Relaxed structures from a DFT study of B on C's site at the Frank partial of interstitial type in C (Fd-3m)

They can include metastable forms and reference structures, such as a clean host or a free molecule. Learned potentials proposed many of the starting structures, and made any amorphous part.

The defect in the dipole's cell (BC623, net moment 1 μB), relaxed in r2SCAN:
624
Lattice="13.1884 -13.3421 0.0001 13.2961 13.3421 0.0001 0 0 10.0687" pbc="T T T"
C 16.675 -8.152 0.004
C 16.702 -6.625 0.028
C 12.284 -6.461 0.008
C 18.184 -6.253 0.048
C 9.329 -6.072 0.003
C 13.761 -5.959 0.022
C 9.312 -4.506 0.028
C 13.771 -4.418 0.047
C 10.791 -3.916 0.045
C 15.316 3.926 0.045
C 12.336 4.426 0.049
C 16.795 4.516 0.027
C 12.346 5.967 0.023
C 16.778 6.082 0.003
C 13.823 6.47 0.008
C 9.404 6.63 0.03
C 9.432 8.158 0.005
C 18.21 -4.691 0.062
C 19.687 -4.33 0.059
C 15.267 -3.949 0.062
C 19.737 -2.763 0.079
C 15.288 -2.384 0.09
C 10.782 -2.345 0.078
C 7.781 -1.944 0.084
C 16.788 -1.917 0.113
C 12.291 -1.816 0.084
C 12.302 -0.249 0.111
C 13.806 0.259 0.108
C 13.818 1.826 0.084
C 9.318 1.924 0.126
C 18.309 1.949 0.071
C 10.82 2.391 0.096
C 15.324 2.356 0.075
C 6.369 2.744 0.091
C 10.841 3.956 0.066
C 6.423 4.325 0.071
C 7.898 4.692 0.068
C 7.923 6.255 0.05
C 16.759 -0.29 0.158
C 18.207 0.194 0.247
C 9.327 0.307 0.191
C 7.852 -0.163 0.295
C 5.331 -0.902 1.009
C 20.733 0.906 1.034
C 3.877 -0.722 1.075
C 22.222 -0.708 1.11
C 3.867 0.714 1.097
C 22.209 0.727 1.092
C 2.532 1.26 1.146
C 12.995 -12.576 1.162
C 15.849 -10.583 1.207
C 11.585 -10.529 1.194
C 13.007 -10.007 1.207
C 8.632 -8.699 1.222
C 13.014 -8.492 1.235
C 10.09 -8.068 1.234
C 14.475 -8.011 1.249
C 7.134 -6.305 1.243
C 7.115 -4.749 1.246
C 4.12 -3.136 1.192
C 21.951 -3.109 1.228
C 23.444 -2.752 1.209
C 5.549 -2.39 1.184
C 23.564 -1.252 1.154
C 24.909 1.277 1.158
C 20.543 2.398 1.19
C 4.156 3.116 1.225
C 21.982 3.144 1.196
C 18.991 4.76 1.247
C 18.972 6.315 1.243
C 11.631 8.019 1.25
C 16.015 8.078 1.232
C 13.092 8.501 1.235
C 17.472 8.708 1.22
C 13.098 10.015 1.207
C 14.519 10.537 1.192
C 14.489 12.073 1.155
C 13.107 12.585 1.162
C 17.394 -8.725 1.26
C 18.912 -6.85 1.309
C 10.072 -6.537 1.257
C 14.493 -6.488 1.275
C 15.978 -6.056 1.291
C 11.543 -5.963 1.272
C 20.412 -4.936 1.305
C 16 -4.506 1.315
C 11.538 -4.416 1.298
C 17.489 -4.091 1.329
C 8.566 -4.036 1.29
C 13.031 -3.893 1.311
C 8.535 -2.418 1.331
C 13.038 -2.338 1.338
C 10.035 -1.831 1.347
C 16.074 1.842 1.345
C 13.071 2.348 1.339
C 17.573 2.427 1.33
C 13.078 3.903 1.312
C 17.541 4.045 1.291
C 8.619 4.095 1.337
C 14.57 4.426 1.298
C 10.107 4.512 1.319
C 5.697 4.938 1.308
C 14.564 5.973 1.272
C 10.13 6.062 1.293
C 11.614 6.496 1.276
C 16.035 6.547 1.257
C 7.197 6.853 1.309
C 8.713 8.73 1.262
C 17.532 -2.5 1.358
C 19.057 -2.125 1.378
C 14.549 -1.839 1.351
C 14.552 -0.267 1.377
C 10.061 -0.233 1.411
C 16.052 0.246 1.4
C 11.558 0.276 1.379
C 11.563 1.849 1.356
C 7.086 2.097 1.422
C 8.583 2.502 1.375
B 18.963 -0.457 1.569
C 7.121 0.436 1.666
C 5.732 -0.067 2.158
C 20.426 0.105 2.26
C 4.636 1.048 2.345
C 13.671 -12.064 2.423
C 3.356 -2.729 2.437
C 3.25 -1.242 2.365
C 21.475 -1.041 2.38
C 1.86 -0.753 2.4
C 24.25 -0.749 2.413
C 1.854 0.757 2.407
C 24.245 0.761 2.404
C 22.854 1.252 2.375
C 22.749 2.739 2.441
C 12.433 12.072 2.424
C 13.712 -10.525 2.46
C 10.865 -10.033 2.459
C 15.155 -10.045 2.471
C 10.837 -8.528 2.486
C 15.193 -8.545 2.502
C 16.676 -8.151 2.521
C 12.287 -7.986 2.499
C 7.867 -6.741 2.502
C 16.704 -6.623 2.545
C 12.285 -6.46 2.525
C 9.329 -6.071 2.52
C 13.763 -5.957 2.539
C 9.312 -4.506 2.545
C 6.38 -4.319 2.492
C 6.322 -2.761 2.479
C 21.248 -2.517 2.486
C 4.864 2.52 2.478
C 19.783 2.776 2.488
C 19.727 4.332 2.496
C 16.795 4.517 2.545
C 21.186 5.064 2.489
C 12.346 5.967 2.54
C 16.778 6.083 2.52
C 13.823 6.47 2.525
C 9.405 6.63 2.547
C 18.239 6.752 2.501
C 13.82 7.995 2.499
C 9.432 8.158 2.523
C 18.216 8.289 2.487
C 15.269 8.538 2.485
C 10.914 8.553 2.503
C 15.241 10.042 2.456
C 10.951 10.052 2.473
C 12.394 10.534 2.46
C 18.186 -6.25 2.566
C 18.212 -4.685 2.581
C 13.774 -4.416 2.564
C 19.69 -4.323 2.586
C 10.792 -3.915 2.563
C 15.271 -3.946 2.579
C 19.744 -2.746 2.593
C 15.296 -2.378 2.606
C 10.783 -2.345 2.595
C 7.781 -1.944 2.601
C 16.807 -1.91 2.63
C 12.292 -1.815 2.601
C 12.303 -0.249 2.628
C 13.81 0.259 2.626
C 13.82 1.826 2.602
C 9.318 1.924 2.643
C 18.333 1.959 2.613
C 10.82 2.391 2.613
C 15.327 2.356 2.593
C 6.369 2.744 2.609
C 15.317 3.926 2.562
C 10.841 3.957 2.583
C 6.423 4.325 2.588
C 12.336 4.426 2.566
C 7.898 4.692 2.586
C 7.923 6.256 2.568
C 16.806 -0.293 2.684
C 9.327 0.307 2.708
C 7.852 -0.163 2.812
C 18.32 0.254 2.84
C 5.331 -0.902 3.526
C 20.804 0.922 3.548
C 3.877 -0.722 3.592
C 22.252 -0.706 3.636
C 3.867 0.714 3.614
C 22.251 0.734 3.617
C 12.997 -12.576 3.679
C 15.849 -10.583 3.724
C 11.587 -10.528 3.712
C 13.008 -10.006 3.724
C 8.636 -8.696 3.74
C 4.12 -3.136 3.709
C 21.953 -3.11 3.747
C 23.449 -2.753 3.728
C 5.549 -2.389 3.701
C 23.581 -1.255 3.674
C 2.532 1.26 3.663
C 24.912 1.278 3.675
C 20.566 2.407 3.707
C 4.157 3.116 3.742
C 21.989 3.149 3.714
C 16.015 8.078 3.75
C 17.472 8.709 3.737
C 13.098 10.015 3.724
C 14.52 10.537 3.709
C 14.49 12.073 3.672
C 13.109 12.585 3.679
C 17.395 -8.724 3.777
C 13.015 -8.491 3.752
C 10.092 -8.066 3.751
C 14.476 -8.01 3.766
C 18.912 -6.849 3.826
C 10.073 -6.536 3.774
C 14.494 -6.487 3.792
C 7.134 -6.304 3.761
C 15.979 -6.054 3.808
C 11.544 -5.962 3.789
C 20.412 -4.934 3.824
C 7.115 -4.749 3.763
C 16.003 -4.502 3.832
C 11.538 -4.415 3.815
C 17.493 -4.085 3.848
C 8.566 -4.035 3.807
C 13.032 -3.893 3.828
C 8.535 -2.418 3.848
C 13.078 3.903 3.829
C 17.54 4.051 3.81
C 14.57 4.426 3.815
C 10.107 4.512 3.836
C 18.991 4.763 3.765
C 5.697 4.938 3.825
C 14.564 5.973 3.789
C 10.13 6.062 3.81
C 18.973 6.317 3.761
C 11.614 6.496 3.793
C 16.035 6.547 3.774
C 7.197 6.854 3.827
C 11.632 8.019 3.767
C 13.092 8.501 3.752
C 8.714 8.73 3.78
C 17.533 -2.488 3.882
C 13.04 -2.337 3.854
C 19.028 -2.082 3.924
C 10.035 -1.831 3.864
C 14.552 -1.839 3.867
C 14.558 -0.267 3.889
C 10.061 -0.233 3.928
C 16.066 0.248 3.919
C 11.559 0.276 3.896
C 11.563 1.849 3.873
C 16.078 1.845 3.862
C 7.085 2.097 3.939
C 13.072 2.348 3.856
C 17.573 2.441 3.853
C 8.583 2.502 3.892
C 8.619 4.095 3.854
C 18.997 -0.399 4.186
C 7.121 0.436 4.183
C 5.732 -0.067 4.675
C 20.385 0.083 4.692
C 13.672 -12.064 4.942
C 3.25 -1.242 4.882
C 21.475 -1.039 4.877
C 1.86 -0.753 4.918
C 24.256 -0.748 4.933
C 1.854 0.757 4.925
C 24.252 0.762 4.926
C 4.636 1.048 4.862
C 22.867 1.254 4.896
C 12.437 12.072 4.944
C 13.712 -10.525 4.978
C 10.867 -10.031 4.977
C 15.155 -10.045 4.989
C 10.838 -8.527 5.004
C 15.193 -8.545 5.019
C 16.676 -8.151 5.038
C 12.287 -7.985 5.017
C 7.868 -6.74 5.019
C 12.285 -6.459 5.042
C 9.329 -6.071 5.038
C 6.38 -4.319 5.01
C 6.322 -2.761 4.996
C 3.356 -2.729 4.954
C 21.245 -2.512 4.998
C 4.863 2.52 4.995
C 22.754 2.741 4.961
C 19.788 2.775 5.001
C 19.728 4.332 5.012
C 21.188 5.065 5.006
C 16.777 6.084 5.037
C 13.823 6.47 5.042
C 18.239 6.753 5.019
C 13.82 7.995 5.016
C 9.432 8.158 5.04
C 18.216 8.289 5.004
C 15.269 8.539 5.002
C 10.915 8.552 5.021
C 15.241 10.043 4.974
C 10.952 10.052 4.992
C 12.395 10.533 4.979
C 16.704 -6.622 5.062
C 18.186 -6.249 5.083
C 13.762 -5.957 5.056
C 18.211 -4.684 5.098
C 9.312 -4.505 5.062
C 13.773 -4.416 5.081
C 19.686 -4.317 5.101
C 10.792 -3.915 5.079
C 15.269 -3.947 5.096
C 19.739 -2.733 5.118
C 15.292 -2.381 5.125
C 10.783 -2.345 5.112
C 7.781 -1.944 5.118
C 12.292 -1.815 5.118
C 12.304 -0.249 5.143
C 13.811 0.259 5.142
C 13.819 1.826 5.118
C 18.327 1.962 5.121
C 10.82 2.391 5.13
C 15.326 2.356 5.11
C 6.369 2.744 5.126
C 15.316 3.927 5.079
C 10.841 3.957 5.1
C 6.423 4.325 5.105
C 12.336 4.426 5.083
C 16.794 4.52 5.063
C 7.898 4.692 5.103
C 12.346 5.967 5.057
C 7.923 6.256 5.085
C 9.405 6.63 5.064
C 16.794 -1.914 5.152
C 16.787 -0.295 5.218
C 9.327 0.307 5.225
C 9.318 1.924 5.16
C 7.851 -0.163 5.329
C 18.261 0.178 5.333
C 5.331 -0.902 6.044
C 3.877 -0.722 6.11
C 22.242 -0.705 6.143
C 3.867 0.714 6.131
C 22.234 0.732 6.121
C 20.781 0.914 6.052
C 12.998 -12.576 6.199
C 15.849 -10.583 6.241
C 11.587 -10.528 6.23
C 13.009 -10.006 6.242
C 4.12 -3.135 6.226
C 23.447 -2.752 6.244
C 5.549 -2.389 6.218
C 23.575 -1.252 6.188
C 2.532 1.26 6.181
C 24.914 1.278 6.195
C 20.559 2.402 6.223
C 21.987 3.147 6.231
C 13.099 10.015 6.242
C 14.52 10.537 6.227
C 14.491 12.073 6.19
C 13.11 12.585 6.198
C 8.635 -8.697 6.257
C 17.395 -8.724 6.294
C 13.015 -8.492 6.269
C 10.092 -8.067 6.269
C 14.476 -8.01 6.283
C 18.912 -6.849 6.343
C 10.073 -6.536 6.292
C 14.493 -6.488 6.309
C 7.134 -6.304 6.278
C 15.978 -6.055 6.325
C 11.543 -5.963 6.306
C 20.41 -4.931 6.34
C 7.115 -4.749 6.28
C 16.001 -4.504 6.349
C 11.538 -4.416 6.332
C 8.566 -4.036 6.324
C 13.031 -3.894 6.345
C 21.95 -3.109 6.262
C 4.156 3.116 6.259
C 13.077 3.903 6.346
C 17.54 4.05 6.325
C 14.569 4.427 6.332
C 18.992 4.762 6.282
C 5.697 4.938 6.342
C 14.564 5.974 6.306
C 10.13 6.062 6.327
C 18.973 6.317 6.278
C 11.614 6.496 6.311
C 16.034 6.548 6.291
C 7.196 6.855 6.343
C 11.632 8.018 6.284
C 16.015 8.078 6.267
C 13.092 8.501 6.27
C 8.713 8.731 6.296
C 17.472 8.709 6.254
C 17.489 -4.088 6.366
C 17.525 -2.494 6.401
C 8.535 -2.418 6.366
C 13.038 -2.338 6.371
C 19.022 -2.089 6.447
C 10.035 -1.831 6.381
C 14.546 -1.84 6.385
C 14.551 -0.267 6.409
C 10.061 -0.233 6.444
C 16.047 0.243 6.438
C 11.558 0.276 6.412
C 11.562 1.849 6.389
C 16.072 1.843 6.379
C 13.07 2.348 6.372
C 17.572 2.433 6.366
C 8.583 2.501 6.409
C 8.619 4.094 6.371
C 10.107 4.512 6.353
C 7.085 2.097 6.456
C 18.984 -0.425 6.692
C 7.121 0.436 6.7
C 5.732 -0.067 7.192
C 20.372 0.075 7.196
C 3.25 -1.242 7.4
C 21.468 -1.04 7.387
C 1.86 -0.753 7.436
C 24.25 -0.748 7.448
C 1.854 0.757 7.443
C 24.244 0.762 7.441
C 4.636 1.048 7.379
C 22.855 1.252 7.409
C 13.671 -12.064 7.46
C 13.712 -10.525 7.495
C 10.865 -10.033 7.494
C 15.155 -10.045 7.506
C 10.837 -8.528 7.521
C 15.193 -8.545 7.536
C 12.286 -7.986 7.534
C 7.867 -6.741 7.536
C 6.38 -4.319 7.527
C 6.322 -2.761 7.513
C 3.356 -2.729 7.472
C 21.242 -2.514 7.514
C 4.863 2.52 7.512
C 22.75 2.739 7.477
C 19.783 2.772 7.516
C 19.727 4.331 7.528
C 21.186 5.064 7.523
C 18.239 6.752 7.536
C 13.82 7.995 7.534
C 18.216 8.289 7.521
C 15.269 8.539 7.52
C 10.914 8.553 7.538
C 15.241 10.042 7.491
C 10.951 10.053 7.508
C 12.394 10.534 7.496
C 12.433 12.072 7.461
C 16.675 -8.151 7.555
C 16.703 -6.624 7.579
C 12.284 -6.46 7.559
C 18.185 -6.251 7.6
C 9.329 -6.072 7.555
C 13.761 -5.958 7.573
C 18.21 -4.687 7.615
C 9.312 -4.506 7.579
C 13.772 -4.418 7.598
C 19.684 -4.321 7.618
C 10.791 -3.916 7.597
C 15.267 -3.949 7.614
C 19.736 -2.739 7.637
C 15.287 -2.384 7.642
C 10.782 -2.345 7.629
C 7.781 -1.944 7.635
C 12.289 -1.816 7.635
C 13.816 1.826 7.634
C 18.324 1.958 7.633
C 10.82 2.391 7.647
C 15.322 2.357 7.626
C 6.369 2.744 7.643
C 15.314 3.927 7.595
C 10.84 3.956 7.617
C 6.423 4.324 7.622
C 12.336 4.426 7.6
C 16.793 4.519 7.578
C 7.898 4.692 7.619
C 12.346 5.967 7.574
C 16.777 6.084 7.554
C 7.923 6.255 7.601
C 13.822 6.47 7.559
C 9.404 6.629 7.581
C 9.432 8.157 7.557
C 16.787 -1.918 7.669
C 16.776 -0.299 7.731
C 12.3 -0.249 7.66
C 9.327 0.307 7.742
C 13.802 0.258 7.658
C 9.318 1.924 7.677
C 7.852 -0.163 7.846
C 18.253 0.167 7.834
C 5.331 -0.902 8.561
C 3.877 -0.722 8.627
C 3.867 0.714 8.648
C 22.222 0.73 8.636
C 20.769 0.911 8.57
C 12.994 -12.576 8.716
C 11.584 -10.529 8.747
C 4.12 -3.136 8.743
C 5.549 -2.39 8.735
C 23.569 -1.252 8.704
C 22.232 -0.707 8.658
C 2.532 1.26 8.698
C 24.906 1.277 8.712
C 20.553 2.399 8.74
C 21.983 3.146 8.747
C 14.519 10.537 8.744
C 14.489 12.073 8.707
C 13.106 12.585 8.716
C 15.849 -10.583 8.759
C 13.007 -10.007 8.76
C 8.633 -8.698 8.774
C 17.394 -8.725 8.812
C 13.014 -8.492 8.787
C 10.09 -8.068 8.786
C 14.475 -8.011 8.8
C 10.072 -6.537 8.809
C 14.492 -6.489 8.826
C 7.134 -6.305 8.795
C 15.977 -6.056 8.842
C 11.543 -5.963 8.823
C 7.115 -4.749 8.797
C 11.537 -4.416 8.849
C 8.566 -4.036 8.842
C 21.95 -3.111 8.778
C 23.445 -2.752 8.76
C 4.156 3.116 8.777
C 17.538 4.048 8.839
C 14.569 4.426 8.849
C 18.99 4.76 8.798
C 14.564 5.973 8.823
C 10.13 6.062 8.844
C 18.972 6.316 8.794
C 11.614 6.496 8.828
C 16.034 6.547 8.808
C 11.631 8.019 8.801
C 16.015 8.078 8.784
C 13.092 8.501 8.787
C 8.712 8.729 8.812
C 17.472 8.708 8.772
C 13.098 10.016 8.759
C 18.912 -6.851 8.86
C 20.41 -4.938 8.856
C 15.999 -4.506 8.866
C 17.487 -4.091 8.882
C 13.03 -3.894 8.862
C 17.522 -2.498 8.916
C 8.535 -2.418 8.883
C 13.036 -2.339 8.889
C 10.035 -1.831 8.898
C 14.543 -1.841 8.902
C 14.543 -0.267 8.922
C 16.03 0.241 8.948
C 11.557 0.276 8.931
C 11.562 1.849 8.907
C 16.066 1.843 8.892
C 13.07 2.348 8.89
C 17.566 2.434 8.877
C 8.583 2.501 8.926
C 13.077 3.903 8.864
C 8.619 4.095 8.888
C 10.107 4.512 8.87
C 5.697 4.937 8.859
C 7.196 6.852 8.859
C 19.018 -2.097 8.962
C 10.061 -0.233 8.962
C 7.086 2.097 8.973
C 18.965 -0.424 9.193
C 7.121 0.436 9.217
C 5.733 -0.067 9.71
C 20.353 0.066 9.712
C 3.25 -1.242 9.917
C 21.456 -1.045 9.905
C 4.636 1.048 9.896
C 22.84 1.251 9.928
C 13.671 -12.064 9.976
C 13.711 -10.526 10.012
C 10.862 -10.034 10.011
C 15.155 -10.045 10.023
C 10.835 -8.529 10.038
C 6.38 -4.319 10.044
C 6.322 -2.761 10.031
C 3.356 -2.729 9.989
C 21.241 -2.52 10.029
C 1.86 -0.753 9.952
C 24.244 -0.749 9.966
C 1.854 0.756 9.959
C 24.236 0.76 9.961
C 4.864 2.52 10.029
C 22.745 2.738 9.994
C 19.777 2.77 10.031
C 19.724 4.329 10.045
C 21.185 5.063 10.04
C 18.216 8.289 10.038
C 15.269 8.538 10.037
C 15.241 10.042 10.008
C 10.95 10.053 10.025
C 12.393 10.534 10.012
C 12.429 12.073 9.978
C 15.192 -8.546 10.053
C 12.286 -7.987 10.051
C 7.867 -6.741 10.053
C 18.239 6.752 10.053
C 13.82 7.995 10.051
C 10.914 8.553 10.055
